Relaxed structures: Pt(111) on WO3(−101) (monoclinic tungsten trioxide structure)

The metal film is strained to fit the substrate, and the learned potential PET-MAD placed it. DFT then relaxed the substrate's upper half and the film's two nearest planes, with the rest of the film rigid.

The substrate's slab alone (96 O and 32 W atoms), relaxed in r2SCAN+rVV10:
128
Lattice="0 7.4324 0 -15.2388 0 0 0 0 36.2162" pbc="T T F"
O -11.168 0.102 5.5
O -3.549 0.102 5.5
O -10.736 3.643 5.501
O -3.116 3.643 5.501
W -11.04 0.087 7.182
W -3.421 0.087 7.182
W -10.818 3.783 7.18
W -3.199 3.783 7.18
O -10.7 5.615 7.352
O -3.081 5.615 7.352
O -11.15 1.896 7.521
O -3.531 1.896 7.521
O -9.256 0.184 7.977
O -1.636 0.184 7.977
O -9.154 3.516 8.002
O -1.534 3.516 8.002
O -12.568 3.947 8.006
O -4.948 3.947 8.006
O -12.684 7.19 8.013
O -5.064 7.19 8.013
O -13.097 1.789 9.605
O -5.478 1.789 9.605
O -14.658 3.962 9.605
O -7.039 3.962 9.605
O -14.818 7.053 9.626
O -7.199 7.053 9.626
O -9.336 5.498 9.701
O -1.716 5.498 9.701
W -12.655 3.512 9.832
W -5.035 3.512 9.832
W -9.236 7.284 9.821
W -1.616 7.284 9.821
W -8.735 3.585 9.886
W -1.115 3.585 9.886
W -13.09 7.227 9.907
W -5.47 7.227 9.907
O -10.971 0.192 10.033
O -3.351 0.192 10.033
O -8.686 1.796 10.076
O -1.067 1.796 10.076
O -10.899 3.38 10.058
O -3.28 3.38 10.058
O -12.616 5.517 10.191
O -4.997 5.517 10.191
O -13.131 0.277 11.705
O -5.512 0.277 11.705
O -13.153 3.433 11.713
O -5.533 3.433 11.713
O -8.776 3.978 11.703
O -1.157 3.978 11.703
O -8.792 7.16 11.707
O -1.172 7.16 11.707
O -10.873 0.377 13.228
O -3.254 0.377 13.228
O -10.969 3.509 13.229
O -3.35 3.509 13.229
O -12.62 5.64 13.18
O -5.001 5.64 13.18
O -8.666 1.931 13.272
O -1.046 1.931 13.272
W -8.751 0.159 13.502
W -1.131 0.159 13.502
W -13.065 3.93 13.497
W -5.446 3.93 13.497
W -12.588 0.213 13.574
W -4.968 0.213 13.574
W -9.283 3.876 13.569
W -1.663 3.876 13.569
O -14.785 4.098 13.812
O -7.165 4.098 13.812
O -9.371 5.649 13.769
O -1.752 5.649 13.77
O -14.678 7.222 13.812
O -7.059 7.222 13.811
O -13.041 1.925 13.862
O -5.422 1.925 13.86
O -9.245 0.248 15.371
O -1.626 0.248 15.371
O -9.232 3.459 15.368
O -1.614 3.457 15.368
O -12.534 3.984 15.368
O -4.915 3.982 15.368
O -12.507 7.159 15.361
O -4.891 7.162 15.362
O -13.047 1.8 16.891
O -5.427 1.8 16.898
O -14.682 3.914 17.048
O -9.354 5.51 17.01
O -1.733 5.511 17.01
O -14.753 7.087 17.022
O -7.134 7.088 17.034
O -7.062 3.912 17.055
W -12.566 3.507 17.169
W -4.944 3.51 17.169
W -12.998 7.224 17.242
W -5.377 7.227 17.248
W -9.299 7.299 17.19
W -1.678 7.301 17.191
W -8.799 3.568 17.256
W -1.178 3.569 17.253
O -8.7 1.781 17.364
O -1.073 1.781 17.366
O -10.836 3.33 17.444
O -3.215 3.328 17.441
O -10.994 0.251 17.462
O -3.373 0.252 17.463
O -12.548 5.505 17.463
O -4.928 5.505 17.461
O -13.081 0.225 19.068
O -5.458 0.213 19.075
O -12.967 3.48 19.062
O -5.34 3.486 19.065
O -8.779 3.894 19.101
O -1.162 3.894 19.099
O -8.884 7.236 19.075
O -1.259 7.239 19.075
O -14.507 5.612 19.558
O -6.89 5.607 19.598
O -14.944 1.898 19.714
O -7.318 1.891 19.669
W -14.83 0.066 19.894
W -7.218 0.059 19.893
W -14.615 3.801 19.893
W -6.99 3.783 19.892
O -14.493 3.812 21.574
O -6.86 3.758 21.573
O -14.908 7.369 21.574
O -7.322 7.411 21.574

The substrate's slab alone (96 O and 32 W atoms), relaxed in r2SCAN+rVV10:
128
Lattice="0 7.4324 0 -15.2388 0 0 0 0 36.2162" pbc="T T F"
O -11.168 0.102 5.5
O -3.549 0.102 5.5
O -10.736 3.643 5.501
O -3.116 3.643 5.501
W -11.04 0.087 7.182
W -3.421 0.087 7.182
W -10.818 3.783 7.18
W -3.199 3.783 7.18
O -10.7 5.615 7.352
O -3.081 5.615 7.352
O -11.15 1.896 7.521
O -3.531 1.896 7.521
O -9.256 0.184 7.977
O -1.636 0.184 7.977
O -9.154 3.516 8.002
O -1.534 3.516 8.002
O -12.568 3.947 8.006
O -4.948 3.947 8.006
O -12.684 7.19 8.013
O -5.064 7.19 8.013
O -13.097 1.789 9.605
O -5.478 1.789 9.605
O -14.658 3.962 9.605
O -7.039 3.962 9.605
O -14.818 7.053 9.626
O -7.199 7.053 9.626
O -9.336 5.498 9.701
O -1.716 5.498 9.701
W -12.655 3.512 9.832
W -5.035 3.512 9.832
W -9.236 7.284 9.821
W -1.616 7.284 9.821
W -8.735 3.585 9.886
W -1.115 3.585 9.886
W -13.09 7.227 9.907
W -5.47 7.227 9.907
O -10.971 0.192 10.033
O -3.351 0.192 10.033
O -8.686 1.796 10.076
O -1.067 1.796 10.076
O -10.899 3.38 10.058
O -3.28 3.38 10.058
O -12.616 5.517 10.191
O -4.997 5.517 10.191
O -13.131 0.277 11.705
O -5.512 0.277 11.705
O -13.153 3.433 11.713
O -5.533 3.433 11.713
O -8.776 3.978 11.703
O -1.157 3.978 11.703
O -8.792 7.16 11.707
O -1.172 7.16 11.707
O -10.873 0.377 13.228
O -3.254 0.377 13.228
O -10.969 3.509 13.229
O -3.35 3.509 13.229
O -12.62 5.64 13.18
O -5.001 5.64 13.18
O -8.666 1.931 13.272
O -1.046 1.931 13.272
W -8.751 0.159 13.502
W -1.131 0.159 13.502
W -13.065 3.93 13.497
W -5.446 3.93 13.497
W -12.588 0.213 13.574
W -4.968 0.213 13.574
W -9.283 3.876 13.569
W -1.663 3.876 13.569
O -14.786 4.099 13.807
O -7.166 4.099 13.807
O -9.372 5.65 13.765
O -1.753 5.65 13.765
O -14.676 7.221 13.807
O -7.056 7.221 13.807
O -13.043 1.924 13.858
O -5.424 1.924 13.858
O -9.24 0.246 15.372
O -1.62 0.246 15.372
O -9.231 3.458 15.368
O -1.612 3.458 15.368
O -12.537 3.981 15.368
O -4.917 3.981 15.368
O -12.506 7.159 15.361
O -4.887 7.159 15.361
O -13.049 1.796 16.89
O -5.429 1.796 16.89
O -9.356 5.508 17.011
O -1.736 5.508 17.011
O -14.75 7.08 17.025
O -7.13 7.08 17.025
O -14.683 3.912 17.051
O -7.063 3.912 17.051
W -12.565 3.501 17.169
W -4.946 3.501 17.169
W -12.994 7.218 17.242
W -5.374 7.218 17.242
W -9.295 7.295 17.193
W -1.676 7.295 17.193
W -8.798 3.563 17.253
W -1.179 3.563 17.253
O -8.69 1.778 17.365
O -1.07 1.778 17.365
O -10.835 3.321 17.441
O -3.216 3.321 17.441
O -10.99 0.252 17.462
O -3.371 0.252 17.462
O -12.542 5.501 17.462
O -4.923 5.501 17.462
O -13.075 0.223 19.069
O -5.456 0.223 19.069
O -12.967 3.477 19.061
O -5.348 3.477 19.061
O -8.783 3.893 19.1
O -1.163 3.893 19.1
O -8.876 7.236 19.074
O -1.257 7.236 19.074
O -14.505 5.61 19.554
O -6.886 5.61 19.554
O -14.943 1.896 19.709
O -7.324 1.896 19.709
W -14.825 0.066 19.892
W -7.206 0.066 19.892
W -14.616 3.8 19.889
W -6.997 3.8 19.889
O -14.495 3.81 21.57
O -6.875 3.81 21.57
O -14.902 7.368 21.571
O -7.283 7.368 21.571

The strained film alone (68 Pt atoms), relaxed in r2SCAN+rVV10:
68
Lattice="0 7.4324 0 -15.2388 0 0 0 0 36.2162" pbc="T T F"
Pt -5.283 0.189 23.858
Pt -7.972 0.626 23.858
Pt -10.662 1.063 23.858
Pt -13.351 1.501 23.858
Pt -0.801 1.938 23.858
Pt -3.49 2.375 23.858
Pt -6.18 2.812 23.858
Pt -8.869 3.249 23.858
Pt -11.558 3.687 23.858
Pt -14.247 4.124 23.858
Pt -1.698 4.561 23.858
Pt -4.387 4.998 23.858
Pt -7.076 5.435 23.858
Pt -9.765 5.873 23.858
Pt -12.454 6.31 23.858
Pt -15.144 6.747 23.858
Pt -2.594 7.184 23.858
Pt -9.457 0.017 26.133
Pt -12.146 0.454 26.133
Pt -14.835 0.891 26.133
Pt -2.285 1.328 26.133
Pt -4.975 1.765 26.133
Pt -7.664 2.203 26.133
Pt -10.353 2.64 26.133
Pt -13.042 3.077 26.133
Pt -0.493 3.514 26.133
Pt -3.182 3.951 26.133
Pt -5.871 4.389 26.133
Pt -8.56 4.826 26.133
Pt -11.249 5.263 26.133
Pt -13.939 5.7 26.133
Pt -1.389 6.137 26.133
Pt -4.078 6.574 26.133
Pt -6.767 7.012 26.133
Pt -1.08 0.295 28.379
Pt -3.769 0.732 28.379
Pt -6.458 1.169 28.379
Pt -9.148 1.606 28.379
Pt -11.837 2.043 28.379
Pt -14.526 2.481 28.379
Pt -1.976 2.918 28.379
Pt -4.666 3.355 28.379
Pt -7.355 3.792 28.379
Pt -10.044 4.229 28.379
Pt -12.733 4.667 28.379
Pt -0.184 5.104 28.379
Pt -2.873 5.541 28.379
Pt -5.562 5.978 28.379
Pt -8.251 6.415 28.379
Pt -10.94 6.853 28.379
Pt -13.63 7.29 28.379
Pt -5.263 0.149 30.645
Pt -7.952 0.586 30.645
Pt -10.642 1.023 30.645
Pt -13.331 1.461 30.645
Pt -0.781 1.898 30.645
Pt -3.47 2.335 30.645
Pt -6.16 2.772 30.645
Pt -8.849 3.209 30.645
Pt -11.538 3.647 30.645
Pt -14.227 4.084 30.645
Pt -1.678 4.521 30.645
Pt -4.367 4.958 30.645
Pt -7.056 5.395 30.645
Pt -9.745 5.833 30.645
Pt -12.434 6.27 30.645
Pt -15.124 6.707 30.645
Pt -2.574 7.144 30.645
